Relaxed point defects in WN2 (P6422)

Each is one defect in a periodic cell, named by the atoms that it adds and removes. Nearby atoms may have rearranged, and its site needn't be the most stable one. Unless it was free, the lattice is the bulk crystal's, which may come from another functional.

B in place of one N atom (BN35W18, charge -2), loosely relaxed in r2SCAN:
54
Lattice="8.7116 5.0296 0 0 10.0593 0 0 0 12.7831" pbc="T T T"
W 0.042 5.016 0.011
W 5.659 5.03 0.137
W 2.908 10.044 0.073
N 7.524 9.054 1.003
N 1.167 6.007 1.09
N 6.844 6.082 1.117
N 1.771 8.959 1.069
N 4.497 4.075 1.249
N 3.876 11.082 1.231
W 1.441 7.509 2.149
W 7.289 7.59 2.068
W 3.99 2.599 2.255
N 1.978 2.655 2.363
B 0.645 2.435 2.721
N 8.58 12.836 3.072
N 2.966 7.268 3.205
N 6.053 7.844 3.437
N 5.516 12.334 3.368
W 7.133 12.517 4.226
W 4.447 7.491 4.307
W 1.996 2.735 4.366
N 1.313 4.197 5.304
N 4.702 5.946 5.294
N 7.59 11.042 5.256
N 2.191 11.228 5.324
N 6.949 13.989 5.343
N 4.096 8.878 5.462
W 0.042 5.056 6.348
W 5.808 4.939 6.377
W 3.025 10.026 6.448
N 4.746 3.82 7.397
N 7.776 8.865 7.363
N 1.764 9.08 7.405
N 6.817 6.026 7.479
N 0.902 6.211 7.508
N 4.093 10.942 7.644
W 7.275 7.5 8.497
W 1.401 7.662 8.551
W 4.39 12.506 8.573
N 2.895 2.864 9.583
N 8.703 7.065 9.592
N 2.885 7.269 9.59
N 5.837 7.958 9.577
N 0.001 8.111 9.678
N 5.838 12.23 9.667
W 1.447 2.456 10.652
W 4.375 7.582 10.664
W 7.278 12.649 10.745
N 1.043 3.915 11.705
N 4.727 6.109 11.727
N 1.867 11.085 11.73
N 7.788 11.166 11.722
N 4.023 8.998 11.797
N 6.722 3.896 11.917

B in place of one N atom (BN35W18), loosely relaxed in r2SCAN:
54
Lattice="8.7116 5.0296 0 0 10.0593 0 0 0 12.7831" pbc="T T T"
W 5.652 5.027 0.105
W 2.919 10.047 0.054
N 1.199 6.045 1.04
N 6.808 6.147 1.065
N 1.791 8.994 1.091
N 7.6 9.096 1.091
N 4.519 4.052 1.242
N 3.941 11.071 1.195
W 1.44 7.525 2.142
W 7.278 7.601 2.06
W 4.019 2.572 2.222
N 2.01 2.58 2.423
B 0.682 2.426 2.774
N 8.567 12.803 3.064
N 2.942 7.252 3.227
N 6.018 7.858 3.382
N 5.5 12.276 3.357
W 7.119 12.494 4.217
W 4.428 7.503 4.299
W 2.028 2.766 4.436
N 1.325 4.229 5.33
N 4.715 5.98 5.302
N 7.565 11.026 5.277
N 6.918 13.972 5.311
N 4.074 8.912 5.437
N 2.166 11.259 5.364
W 5.808 4.94 6.37
W 0.008 5.053 6.364
W 3.034 10.037 6.456
N 4.737 3.822 7.388
N 7.727 8.867 7.366
N 1.818 9.043 7.427
N 6.824 5.998 7.495
N 0.84 6.214 7.535
N 4.117 10.942 7.644
W 7.269 7.483 8.499
W 1.384 7.653 8.561
W 4.403 12.509 8.568
N 2.91 2.851 9.58
N 8.71 7.073 9.58
N 2.869 7.226 9.582
N 5.814 7.905 9.589
N 0.006 8.177 9.686
N 5.868 12.243 9.665
W 1.453 2.461 10.645
W 4.347 7.551 10.653
W 7.293 12.664 10.731
N 1.049 3.926 11.698
N 4.675 6.071 11.743
N 1.862 11.095 11.739
N 7.775 11.162 11.697
N 4.004 8.983 11.762
N 6.736 3.921 11.913
W 0.065 5.046 12.777

B in place of one N atom (BN35W18, charge +2), loosely relaxed in r2SCAN:
54
Lattice="8.7116 5.0296 0 0 10.0593 0 0 0 12.7831" pbc="T T T"
W 2.888 10.12 0.083
W 6.246 4.898 0.4
N 7.46 8.957 0.634
N 0.874 6.136 0.996
N 1.781 9.03 1.097
N 4.01 11.089 1.206
N 4.984 3.884 1.262
W 6.483 7.581 1.312
N 7.458 5.74 1.7
W 1.248 7.564 2.115
W 4.264 2.473 2.303
B 8.146 6.559 2.555
N 5.377 8.05 2.67
N 2.564 2.733 3.126
N 8.441 12.957 3.114
N 2.609 7.111 3.288
N 5.538 12.131 3.546
W 4.195 7.626 4.075
W 1.13 2.274 4.159
W 7.155 12.598 4.39
N 4.858 6.264 5.12
N 0.668 3.725 5.193
N 3.918 9.103 5.157
N 1.611 0.932 5.298
N 6.881 4.065 5.39
N 7.764 11.258 5.51
W 5.771 5.198 6.342
W 2.895 10.049 6.357
W 0.057 5.004 6.457
N 4.598 4.152 7.325
N 3.949 11.249 7.272
N 1.312 5.914 7.513
N 6.751 6.265 7.494
N 2.219 8.787 7.554
N 7.636 9.135 7.607
W 4.414 2.637 8.366
W 1.789 7.344 8.637
W 7.287 7.628 8.623
N 5.983 12.473 9.351
N 0.113 2.107 9.527
N 3.026 2.877 9.552
N 0.284 7.855 9.582
N 3.186 6.964 9.892
N 5.948 7.934 9.894
W 7.394 12.713 10.516
W 1.543 2.571 10.608
W 4.564 7.533 11.01
N 1.118 4.114 11.531
N 7.601 11.164 11.484
N 1.889 1.203 11.831
N 3.967 9.07 11.767
N 7.037 14.101 11.754
N 5.434 6.558 12.59
W 8.65 10.12 12.571

B in place of one N atom (BN35W18, charge -1, atomic moments summing to 0.9 μB), loosely relaxed in r2SCAN:
54
Lattice="8.7116 5.0296 0 0 10.0593 0 0 0 12.7831" pbc="T T T"
W 0.042 5.021 0.008
W 5.657 5.029 0.117
W 2.914 10.042 0.07
N 7.525 9.067 1.024
N 1.165 6.008 1.086
N 6.827 6.102 1.102
N 1.78 8.959 1.07
N 4.503 4.064 1.232
N 3.9 11.072 1.229
W 1.439 7.508 2.149
W 7.278 7.593 2.062
W 4.003 2.592 2.237
N 1.991 2.643 2.382
B 0.66 2.435 2.74
N 8.578 12.828 3.076
N 2.954 7.254 3.217
N 6.035 7.845 3.414
N 5.513 12.322 3.361
W 7.129 12.512 4.226
W 4.436 7.487 4.306
W 2.013 2.751 4.391
N 1.326 4.212 5.314
N 4.703 5.946 5.293
N 7.582 11.036 5.264
N 2.195 11.238 5.321
N 6.942 13.982 5.34
N 4.083 8.875 5.465
W 5.807 4.939 6.379
W 0.036 5.06 6.353
W 3.027 10.029 6.448
N 4.746 3.819 7.4
N 7.767 8.873 7.367
N 1.772 9.077 7.408
N 6.811 6.026 7.485
N 0.891 6.216 7.513
N 4.093 10.943 7.646
W 7.277 7.5 8.499
W 1.396 7.666 8.551
W 4.393 12.504 8.575
N 2.902 2.86 9.588
N 8.708 7.063 9.587
N 2.884 7.272 9.582
N 5.835 7.951 9.583
N -0.001 8.134 9.673
N 5.849 12.22 9.669
W 1.449 2.454 10.654
W 4.37 7.581 10.659
W 7.283 12.652 10.736
N 1.042 3.911 11.711
N 4.714 6.101 11.725
N 1.866 11.084 11.737
N 7.788 11.165 11.711
N 4.026 8.998 11.79
N 6.73 3.906 11.909

B in place of one N atom (BN35W18, charge +1, atomic moments summing to 0.8 μB), loosely relaxed in r2SCAN:
54
Lattice="8.7116 5.0296 0 0 10.0593 0 0 0 12.7831" pbc="T T T"
W 0.086 5.051 0.029
W 5.752 5.05 0.085
N 1.232 6.078 1.048
N 4.055 11.103 0.987
N 4.586 4.006 1.122
N 6.883 6.147 1.111
N 1.807 9.027 1.109
N 7.66 9.082 1.157
W 4.055 2.528 2.062
W 7.348 7.586 2.126
W 1.434 7.551 2.156
N 2.135 2.616 2.532
B 0.791 2.446 2.845
N 8.528 12.8 3.055
N 2.925 7.28 3.248
N 5.389 12.301 3.345
N 6.04 7.831 3.403
W 7.058 12.526 4.179
W 4.429 7.511 4.31
W 2.055 2.792 4.573
N 7.468 11.073 5.25
N 4.663 5.989 5.327
N 6.889 14.006 5.266
N 1.188 4.179 5.386
N 4.089 8.933 5.435
N 2.148 11.277 5.472
W 5.785 4.943 6.368
W 8.585 10.107 6.367
W 3.06 10.021 6.505
N 7.57 8.912 7.345
N 4.744 3.789 7.373
N 6.811 5.994 7.487
N 0.75 6.202 7.521
N 1.864 8.989 7.455
N 4.146 10.915 7.691
W 7.224 7.499 8.48
W 1.399 7.588 8.558
W 4.421 12.502 8.592
N 2.886 7.047 9.523
N 8.704 7.163 9.536
N 2.926 2.853 9.602
N 5.776 7.906 9.569
N 0.066 8.13 9.716
N 5.892 12.276 9.689
W 1.438 2.486 10.634
W 4.316 7.498 10.608
W 7.334 12.655 10.749
N 1.057 3.931 11.725
N 4.759 6.086 11.737
N 3.858 8.95 11.655
N 1.786 11.084 11.714
N 7.771 11.151 11.743
N 6.846 3.969 11.891
W 2.879 10.042 12.768

B in place of one N atom (BN35W18, charge +4), loosely relaxed in r2SCAN:
54
Lattice="8.7116 5.0296 0 0 10.0593 0 0 0 12.7831" pbc="T T T"
W 3.059 9.934 0.155
W 6.292 4.857 0.416
N 7.262 9.035 0.715
W 5.918 7.869 0.894
N 0.853 6.019 1.028
N 1.815 8.918 1.071
N 5.066 3.875 1.314
N 3.885 11.1 1.3
N 7.25 6.208 1.598
W 1.2 7.487 2.119
W 4.244 2.504 2.357
B 8.134 6.653 2.511
N 5.162 8.092 2.492
N 8.37 12.934 3.059
N 2.582 2.896 3.158
N 2.503 7.064 3.368
N 5.484 12.099 3.599
W 4.104 7.654 4.061
W 1.127 2.421 4.152
W 7.118 12.602 4.393
N 4.868 6.344 5.082
N 3.832 9.142 5.116
N 0.696 3.862 5.184
N 1.605 1.08 5.278
N 6.842 4.104 5.33
N 7.715 11.311 5.574
W 5.793 5.256 6.317
W 2.882 10.172 6.324
W 0.087 5.1 6.484
N 3.974 11.348 7.24
N 4.692 4.229 7.4
N 6.87 6.308 7.391
N 1.334 6.085 7.482
N 2.14 8.977 7.533
N 7.808 9.136 7.691
W 4.424 2.689 8.397
W 1.719 7.526 8.598
W 7.411 7.583 8.607
N 0.189 7.967 9.537
N 5.945 12.448 9.454
N 0.184 1.963 9.557
N 3.007 2.918 9.569
N 5.99 7.827 9.834
N 3.103 7.208 9.899
W 7.411 12.611 10.552
W 1.628 2.354 10.65
W 4.612 7.425 10.922
N 7.794 10.983 11.355
N 2.227 10.898 11.624
N 1.097 3.723 11.8
N 7.108 13.893 11.947
N 5.372 6.236 12.3
N 4.508 8.741 12.312
W 8.669 9.969 12.607

B in place of one N atom (BN35W18, charge +3, atomic moments summing to 0.8 μB), loosely relaxed in r2SCAN:
54
Lattice="8.7116 5.0296 0 0 10.0593 0 0 0 12.7831" pbc="T T T"
W 2.856 9.991 0.029
W 0.011 5.058 0.075
N 4.728 3.911 0.943
N 6.917 6.172 1.121
N 1.74 8.978 1.131
N 4.075 11.002 1.07
N 1.111 6.087 1.151
N 7.616 9.061 1.232
W 4.038 2.543 1.941
W 1.253 7.582 2.226
W 7.29 7.579 2.203
N 2.171 2.748 2.588
B 0.854 2.621 2.794
N 8.237 12.858 3.026
N 2.714 7.323 3.367
N 5.891 7.789 3.381
N 4.873 12.578 3.649
W 6.886 12.516 4.239
W 4.302 7.436 4.339
W 2.708 2.89 4.602
N 7.547 11.045 5.16
N 1.473 4.069 5.261
N 4.586 5.847 5.256
N 2.455 11.386 5.396
N 6.883 13.913 5.392
N 4.1 8.79 5.578
W 0.053 5.01 6.204
W 5.719 4.916 6.411
W 3.096 9.994 6.545
N 7.808 8.867 7.247
N 0.923 6.151 7.316
N 4.644 3.756 7.375
N 1.783 9.06 7.427
N 6.677 6.042 7.501
N 4.121 10.864 7.779
W 7.248 7.547 8.449
W 1.459 7.542 8.45
W 4.364 12.489 8.648
N 2.982 7.102 9.408
N 5.826 8.085 9.518
N 2.866 2.833 9.648
N 8.657 7.14 9.569
N 0.085 7.888 9.616
N 5.832 12.323 9.749
W 4.379 7.554 10.543
W 1.383 2.478 10.692
W 7.348 12.635 10.728
N 4.889 6.122 11.635
N 3.797 8.911 11.661
N 1.797 1.048 11.806
N 0.995 3.937 11.773
N 7.029 4.064 11.79
N 7.688 11.163 11.81
W 5.87 5.076 12.768

P in place of one W atom (N36PW17, charge -1), loosely relaxed in r2SCAN:
54
Lattice="8.7116 5.0296 0 0 10.0593 0 0 0 12.7831" pbc="T T T"
W 5.747 5.035 0.005
P 2.899 10.063 0.004
N 1.952 9.111 0.941
N 4.691 3.877 0.985
N 1.122 6.181 0.976
N 3.818 11.023 0.956
N 6.826 6.067 1.106
N 7.702 9.02 1.096
W 1.489 7.694 2.001
W 4.324 12.429 2.011
W 7.271 7.547 2.127
N 2.92 2.812 3.141
N 2.903 7.256 3.117
N 5.838 12.095 3.072
N 8.692 13.04 3.073
N 0 2.093 3.201
N 5.829 7.953 3.207
W 1.467 2.51 4.241
W 4.347 7.558 4.232
W 7.261 12.574 4.161
N 1.836 1.065 5.33
N 6.798 3.94 5.276
N 1.081 3.981 5.301
N 4.71 6.084 5.295
N 3.966 9 5.32
N 7.714 11.154 5.288
W 0.022 5.037 6.397
W 5.779 5.031 6.386
W 2.908 10.065 6.394
N 4.701 3.98 7.469
N 1.092 6.085 7.489
N 6.8 6.116 7.498
N 1.836 9.006 7.462
N 7.706 8.973 7.498
N 3.984 11.111 7.466
W 4.347 2.509 8.543
W 7.255 7.546 8.615
W 1.47 7.561 8.55
N 2.889 2.807 9.636
N 5.822 12.166 9.576
N 8.705 12.989 9.583
N 8.68 7.075 9.704
N 2.917 7.245 9.654
N 5.836 8.009 9.72
W 7.262 12.576 10.658
W 1.485 2.363 10.766
W 4.321 7.694 10.783
N 6.815 3.981 11.696
N 7.691 11.098 11.687
N 1.112 3.866 11.797
N 4.687 6.186 11.809
N 1.986 11.019 11.826
N 3.834 9.096 11.855
W 0.065 5.031 12.777

P in place of one W atom (N36PW17, charge +1), loosely relaxed in r2SCAN:
54
Lattice="8.7116 5.0296 0 0 10.0593 0 0 0 12.7831" pbc="T T T"
P 2.896 9.718 0.006
W 0.061 5.017 0.056
N 3.474 11.198 0.536
N 4.6 3.945 0.954
N 1.973 8.926 1.015
N 6.754 6.09 1.06
N 7.641 8.981 1.058
N 1.101 6.043 1.182
W 4.182 2.444 1.887
W 7.186 7.548 2.132
W 1.43 7.565 2.167
N 2.797 2.88 3.004
N 5.622 12.048 2.951
N 8.56 12.925 3.12
N 8.609 7.122 3.227
N 5.714 7.961 3.17
N 2.796 7.195 3.341
W 7.073 12.477 4.129
W 1.403 2.565 4.196
W 4.325 7.593 4.329
N 1.035 4.057 5.227
N 7.496 11.049 5.245
N 6.671 13.909 5.236
N 1.874 1.171 5.306
N 4.822 6.196 5.441
N 3.993 9.088 5.354
W 8.655 10.072 6.347
W 5.857 5.035 6.434
W 2.914 10.163 6.402
N 0.98 6.201 7.342
N 1.819 9.093 7.444
N 4.747 4.056 7.544
N 7.014 6.01 7.542
N 7.841 8.872 7.534
N 3.958 11.218 7.502
W 1.499 7.591 8.459
W 4.423 2.57 8.595
W 7.441 7.447 8.644
N 3.033 7.177 9.434
N 0.125 7.957 9.639
N 5.937 12.178 9.558
N 5.966 7.896 9.675
N 0.19 1.993 9.814
N 3.018 2.882 9.775
W 4.382 7.569 10.622
W 7.357 12.581 10.667
W 1.629 2.435 10.881
N 4.719 6.048 11.607
N 7.758 11.122 11.747
N 6.889 14.019 11.73
N 1.191 3.921 11.832
N 3.814 8.908 11.791
N 2.321 11.19 12.238
W 5.755 5.023 12.732

P in place of one W atom (N36PW17, charge +3), loosely relaxed in r2SCAN:
54
Lattice="8.7116 5.0296 0 0 10.0593 0 0 0 12.7831" pbc="T T T"
P 2.891 9.633 0.022
W 0.055 5.034 0.056
N 3.394 11.199 0.514
N 4.661 3.939 0.952
N 6.804 6.095 1.013
N 1.934 8.984 1.074
N 7.657 8.996 1.074
N 1.069 6.084 1.186
W 4.196 2.486 1.922
W 7.197 7.54 2.119
W 1.395 7.575 2.211
N 2.783 2.933 2.965
N 5.6 12.069 2.997
N 5.716 7.91 3.146
N 8.628 7.106 3.209
N 8.552 12.932 3.175
N 2.778 7.193 3.351
W 1.399 2.562 4.191
W 7.057 12.487 4.178
W 4.326 7.578 4.319
N 1.003 4.029 5.225
N 1.892 1.164 5.285
N 6.65 3.859 5.27
N 4.021 9.096 5.31
N 7.479 11.057 5.274
N 4.787 6.192 5.461
W 8.647 10.071 6.348
W 2.946 10.157 6.372
W 5.837 5.047 6.456
N 1 6.185 7.324
N 1.882 9.079 7.438
N 7.007 6.029 7.535
N 3.992 11.229 7.459
N 4.735 4.067 7.587
N 7.828 8.896 7.552
W 1.517 7.573 8.436
W 4.419 2.556 8.59
W 7.41 7.469 8.639
N 3.024 7.134 9.443
N 5.933 12.172 9.548
N 0.135 7.936 9.607
N 5.921 7.909 9.652
N 0.146 2.039 9.827
N 3.005 2.803 9.806
W 4.376 7.537 10.611
W 7.372 12.574 10.637
W 1.586 2.46 10.884
N 4.746 6.017 11.577
N 7.759 11.11 11.732
N 6.939 14.018 11.698
N 1.218 3.957 11.819
N 3.811 8.905 11.788
N 2.401 11.199 12.296
W 5.807 5.016 12.701

P in place of one W atom (N36PW17, atomic moments summing to 0.6 μB), loosely relaxed in r2SCAN:
54
Lattice="8.7116 5.0296 0 0 10.0593 0 0 0 12.7831" pbc="T T T"
P 2.886 10.042 0.002
N 3.805 11.021 0.93
N 4.7 3.858 0.98
N 1.082 6.191 0.993
N 1.952 9.114 0.973
N 6.833 6.055 1.083
N 7.678 9.01 1.065
W 1.462 7.686 2.029
W 4.319 12.432 2.016
W 7.262 7.541 2.112
N 2.92 2.819 3.135
N 2.884 7.252 3.125
N 5.815 12.087 3.087
N 8.673 13.042 3.104
N 8.704 7.136 3.185
N 5.813 7.934 3.185
W 1.459 2.511 4.234
W 4.34 7.561 4.23
W 7.241 12.568 4.186
N 1.823 1.066 5.319
N 6.764 3.924 5.303
N 1.074 3.977 5.298
N 4.706 6.103 5.315
N 3.977 9.021 5.294
N 7.695 11.141 5.297
W 0.018 5.027 6.399
W 5.753 5.031 6.405
W 2.908 10.069 6.376
N 1.846 8.995 7.439
N 4.656 3.998 7.482
N 1.091 6.081 7.47
N 6.78 6.112 7.521
N 7.721 8.961 7.523
N 3.969 11.126 7.451
W 4.334 2.511 8.541
W 1.479 7.556 8.531
W 7.246 7.54 8.628
N 5.833 12.175 9.54
N 2.93 7.231 9.628
N 0.008 7.957 9.57
N 2.89 2.785 9.665
N 8.687 7.062 9.715
N 5.837 8.016 9.732
W 7.266 12.58 10.631
W 1.475 2.371 10.778
W 4.313 7.683 10.775
N 6.815 3.989 11.662
N 7.68 11.104 11.676
N 1.107 3.884 11.788
N 4.683 6.175 11.802
N 3.801 9.081 11.842
N 1.957 11.018 11.867
W 0.042 5.037 12.766
W 5.753 5.028 12.77

P in place of one W atom (N36PW17, charge +2, atomic moments summing to 0.7 μB), loosely relaxed in r2SCAN:
54
Lattice="8.7116 5.0296 0 0 10.0593 0 0 0 12.7831" pbc="T T T"
P 2.891 9.631 0.009
W 0.039 5.013 0.066
N 3.413 11.176 0.509
N 4.628 3.927 0.938
N 1.936 8.927 1.028
N 6.77 6.073 1.051
N 7.615 8.974 1.059
N 1.06 6.034 1.211
W 4.19 2.472 1.911
W 7.179 7.535 2.133
W 1.403 7.552 2.192
N 2.779 2.907 2.964
N 5.607 12.075 2.984
N 8.553 12.938 3.146
N 8.608 7.111 3.225
N 5.706 7.925 3.171
N 2.775 7.186 3.352
W 1.392 2.568 4.191
W 7.065 12.502 4.159
W 4.309 7.586 4.333
N 1.008 4.047 5.217
N 1.878 1.184 5.3
N 6.665 3.88 5.251
N 3.99 9.099 5.331
N 7.488 11.077 5.264
N 4.783 6.199 5.467
W 8.656 10.09 6.344
W 5.847 5.057 6.447
W 2.927 10.174 6.392
N 1.015 6.207 7.31
N 7.013 6.045 7.529
N 7.835 8.913 7.541
N 1.852 9.105 7.454
N 3.985 11.235 7.479
N 4.756 4.064 7.57
W 1.522 7.586 8.442
W 4.435 2.568 8.594
W 7.433 7.478 8.63
N 3.042 7.155 9.431
N 0.137 7.928 9.617
N 5.94 12.171 9.56
N 5.953 7.908 9.659
N 0.179 2.031 9.806
N 3.027 2.851 9.808
W 4.394 7.541 10.608
W 7.375 12.57 10.653
W 1.611 2.462 10.87
N 4.753 6.017 11.576
N 7.756 11.104 11.742
N 6.94 14.013 11.72
N 1.199 3.931 11.834
N 3.829 8.889 11.792
N 2.386 11.176 12.275
W 5.794 5.01 12.713

Sn in place of one W atom (N36SnW17), loosely relaxed in r2SCAN:
54
Lattice="8.7116 5.0296 0 0 10.0593 0 0 0 12.7831" pbc="T T T"
Sn 2.87 10.046 0.51
N 6.946 6.107 0.945
N 7.604 9.002 0.946
N 4.689 4.261 1.092
N 1.171 5.798 1.065
N 1.6 8.765 1.207
N 4.083 11.384 1.202
W 7.285 7.552 2.044
W 4.338 2.803 2.21
W 1.46 7.255 2.204
N 0.05 2.154 3.102
N 5.821 7.902 3.121
N 2.851 3.184 3.236
N 2.989 6.939 3.188
N 5.759 12.502 3.349
N 0.033 7.522 3.359
W 4.414 7.455 4.235
W 1.418 2.634 4.251
W 7.245 12.549 4.419
N 3.905 8.922 5.243
N 1.934 1.172 5.268
N 0.883 4.041 5.32
N 4.905 6.045 5.322
N 7.318 11.045 5.517
N 7.149 14.075 5.486
W 2.923 10.068 6.307
W 5.923 4.999 6.457
W 8.571 10.087 6.474
N 4.813 3.849 7.401
N 0.94 6.222 7.433
N 1.777 9.089 7.383
N 4.078 11.014 7.396
N 6.8 6.105 7.641
N 7.725 8.936 7.638
W 1.398 7.659 8.482
W 4.434 12.466 8.475
W 7.256 7.527 8.721
N 2.898 2.78 9.474
N 2.925 7.228 9.477
N 5.88 12.057 9.564
N 8.687 13.121 9.59
N 0.027 1.956 9.716
N 5.783 8.075 9.729
W 1.63 2.16 10.636
W 4.174 7.879 10.644
W 7.275 12.586 10.661
N 3.362 9.528 11.27
N 2.428 10.572 11.265
N 6.615 3.988 11.627
N 7.924 11.113 11.619
N 1.209 3.518 11.849
N 4.6 6.537 11.87
W 0.141 4.844 12.682
W 5.693 5.227 12.695

Sn in place of one W atom (N36SnW17, charge +2), loosely relaxed in r2SCAN:
54
Lattice="8.7116 5.0296 0 0 10.0593 0 0 0 12.7831" pbc="T T T"
W 0.031 4.836 0.074
W 5.698 5.006 0.086
N 4.877 9.968 0.365
N 1.674 8.6 0.599
N 4.468 10.824 0.947
N 4.391 3.996 1.021
N 1.117 5.791 1.189
N 7.669 8.779 1.159
N 6.639 5.968 1.289
W 1.423 7.469 1.951
W 4.19 2.567 2.113
W 7.198 7.453 2.317
N 8.622 13.054 2.949
N 2.917 7.385 3.092
N 5.641 12.426 3.13
N 2.718 2.734 3.15
N 5.794 8.054 3.325
N 8.587 7.024 3.482
W 7.252 12.773 4.103
W 4.27 7.629 4.297
W 1.352 2.512 4.436
N 7.62 11.285 5.137
N 6.92 4.179 5.154
N 0.996 4.077 5.343
N 4.611 6.096 5.306
N 3.852 9.046 5.418
N 1.83 1.194 5.643
W 5.795 5.107 6.32
W 8.537 10.197 6.295
W 2.933 10.111 6.592
N 7.318 9.141 7.169
N 4.881 3.935 7.413
N 6.819 6.214 7.406
N 0.671 6.285 7.539
N 4.144 11.082 7.597
N 1.933 8.982 7.713
W 7.184 7.732 8.369
W 1.533 7.453 8.629
W 4.593 12.585 8.581
N 0.067 2.489 9.223
N 3.122 6.667 9.246
N 5.756 8.053 9.597
N 6.166 12.292 9.597
N 3.157 2.908 9.654
N 0.492 7.983 10.165
W 4.304 7.379 10.43
W 1.497 2.513 10.458
W 7.452 12.568 10.866
N 1.628 10.973 11.212
Sn 2.077 9.023 11.448
N 4.79 6.175 11.702
N 1.061 3.787 11.777
N 7.646 11.036 11.849
N 6.836 13.941 11.963

Sn in place of one W atom (N36SnW17, charge +4), loosely relaxed in r2SCAN:
54
Lattice="8.7116 5.0296 0 0 10.0593 0 0 0 12.7831" pbc="T T T"
N 7.422 8.947 0.834
N 6.891 6.063 0.934
N 4.675 4.112 1.03
N 0.926 5.902 1.189
N 4.477 11.206 1.15
N 2.401 8.544 1.316
Sn 4.093 9.418 1.841
W 7.073 7.576 1.98
W 4.413 2.675 2.173
W 1.538 7.264 2.306
N 5.351 8.054 2.818
N 2.77 2.819 3.054
N 8.441 7.325 3.159
N 0.096 7.945 3.266
N 5.799 12.607 3.403
N 2.8 6.604 3.51
W 1.316 2.549 4.137
W 4.258 7.373 4.298
W 7.362 12.691 4.362
N 1.691 1.079 5.196
N 1.045 4.021 5.234
N 3.707 8.872 5.204
N 5.123 6.141 5.331
N 7.615 11.111 5.326
N 7.196 14.081 5.605
W 0.004 5.039 6.343
W 2.75 10.08 6.264
W 5.997 5.027 6.518
N 3.877 11.132 7.301
N 4.8 3.926 7.434
N 1.086 6.161 7.384
N 1.676 9.093 7.392
N 7.71 8.944 7.473
N 6.901 6.108 7.746
W 1.349 7.622 8.437
W 4.358 12.51 8.42
W 7.263 7.629 8.634
N 5.764 11.976 9.493
N 8.571 13.023 9.468
N 2.916 2.828 9.613
N 2.83 7.341 9.608
N 5.7 8.084 9.649
N 0.062 2.208 9.723
W 7.164 12.566 10.557
W 1.537 2.464 10.71
W 4.239 7.767 10.651
N 3.181 9.655 11.182
N 2.548 10.585 11.197
N 6.599 4.005 11.514
N 7.776 11.167 11.632
N 1.202 3.862 11.809
N 4.595 6.422 11.809
W 5.699 5.117 12.675
W 8.688 10.015 12.726

Sn in place of one W atom (N36SnW17, charge +1, atomic moments summing to 0.7 μB), loosely relaxed in r2SCAN:
54
Lattice="8.7116 5.0296 0 0 10.0593 0 0 0 12.7831" pbc="T T T"
W 5.692 4.99 0.081
W 8.604 9.925 0.061
N 4.557 10.482 0.459
N 1.35 8.571 0.698
N 4.636 3.649 0.879
N 7.487 8.691 0.919
N 0.881 5.749 1.354
N 6.714 5.782 1.358
W 4.373 12.192 1.896
W 1.256 7.441 2.064
W 7.195 7.397 2.195
N 2.909 2.484 2.929
N 2.846 7.401 3.078
N 5.742 12.076 3.051
N 5.777 7.928 3.228
N 8.551 13.073 3.166
N 8.683 7.18 3.287
W 1.5 2.536 4.229
W 4.244 7.625 4.237
W 7.162 12.651 4.239
N 1.171 4.082 5.229
N 6.675 4.063 5.252
N 4.51 6.134 5.326
N 3.905 9.089 5.325
N 1.831 1.183 5.434
N 7.762 11.3 5.361
W 0.114 5.142 6.374
W 5.653 5.146 6.387
W 2.934 10.15 6.467
N 7.657 9.12 7.325
N 4.665 4.057 7.499
N 6.643 6.302 7.479
N 4.105 11.178 7.469
N 1.093 6.168 7.623
N 1.973 9.033 7.615
W 7.196 7.743 8.499
W 4.52 12.61 8.571
W 1.688 7.557 8.685
N 0.029 2.285 9.355
N 6.15 12.333 9.497
N 3.244 7.176 9.62
N 3.11 2.777 9.716
N 5.883 8.227 9.816
N 0.482 8.067 10.114
W 1.438 2.542 10.577
W 7.424 12.666 10.778
W 4.439 7.866 10.888
N 1.507 1.064 11.553
Sn 1.88 9.129 11.607
N 1.012 3.983 11.72
N 6.837 4.072 11.748
N 7.602 11.2 11.874
N 4.809 6.428 11.951
N 4.643 9.58 12.527

Sn in place of one W atom (N36SnW17, charge +3, atomic moments summing to 0.7 μB), loosely relaxed in r2SCAN:
54
Lattice="8.7116 5.0296 0 0 10.0593 0 0 0 12.7831" pbc="T T T"
N 7.443 8.921 0.806
N 6.888 6.042 0.948
N 4.648 4.145 1.045
N 0.955 5.853 1.15
N 4.491 11.23 1.209
N 2.314 8.551 1.352
Sn 4.07 9.384 1.665
W 7.065 7.57 1.964
W 4.388 2.704 2.196
W 1.51 7.216 2.303
N 5.322 8.07 2.749
N 2.74 2.848 3.069
N 8.419 7.328 3.17
N 0.059 7.859 3.273
N 2.796 6.586 3.499
N 5.759 12.665 3.451
W 1.289 2.558 4.156
W 4.255 7.392 4.25
W 7.331 12.688 4.395
N 1.678 1.089 5.215
N 3.701 8.873 5.188
N 1.002 4.022 5.257
N 5.143 6.173 5.275
N 7.547 11.112 5.372
N 7.233 14.116 5.605
W 2.761 10.082 6.261
W 8.683 10.081 6.377
W 5.996 5.053 6.486
N 3.907 11.135 7.276
N 4.798 3.932 7.36
N 1.049 6.179 7.394
N 1.719 9.092 7.411
N 7.72 8.955 7.537
N 6.839 6.14 7.747
W 4.38 12.526 8.386
W 1.377 7.625 8.467
W 7.267 7.623 8.679
N 5.806 12.024 9.446
N 8.614 13.051 9.516
N 2.93 2.844 9.559
N 2.87 7.274 9.573
N 0.079 2.123 9.712
N 5.719 8.127 9.701
W 7.184 12.57 10.569
W 1.595 2.358 10.666
W 4.211 7.836 10.653
N 3.304 9.665 11.261
N 2.619 10.625 11.271
N 6.567 3.986 11.536
N 7.803 11.128 11.597
N 1.202 3.733 11.81
N 4.598 6.497 11.851
W 0.014 4.926 12.68
W 5.666 5.145 12.676
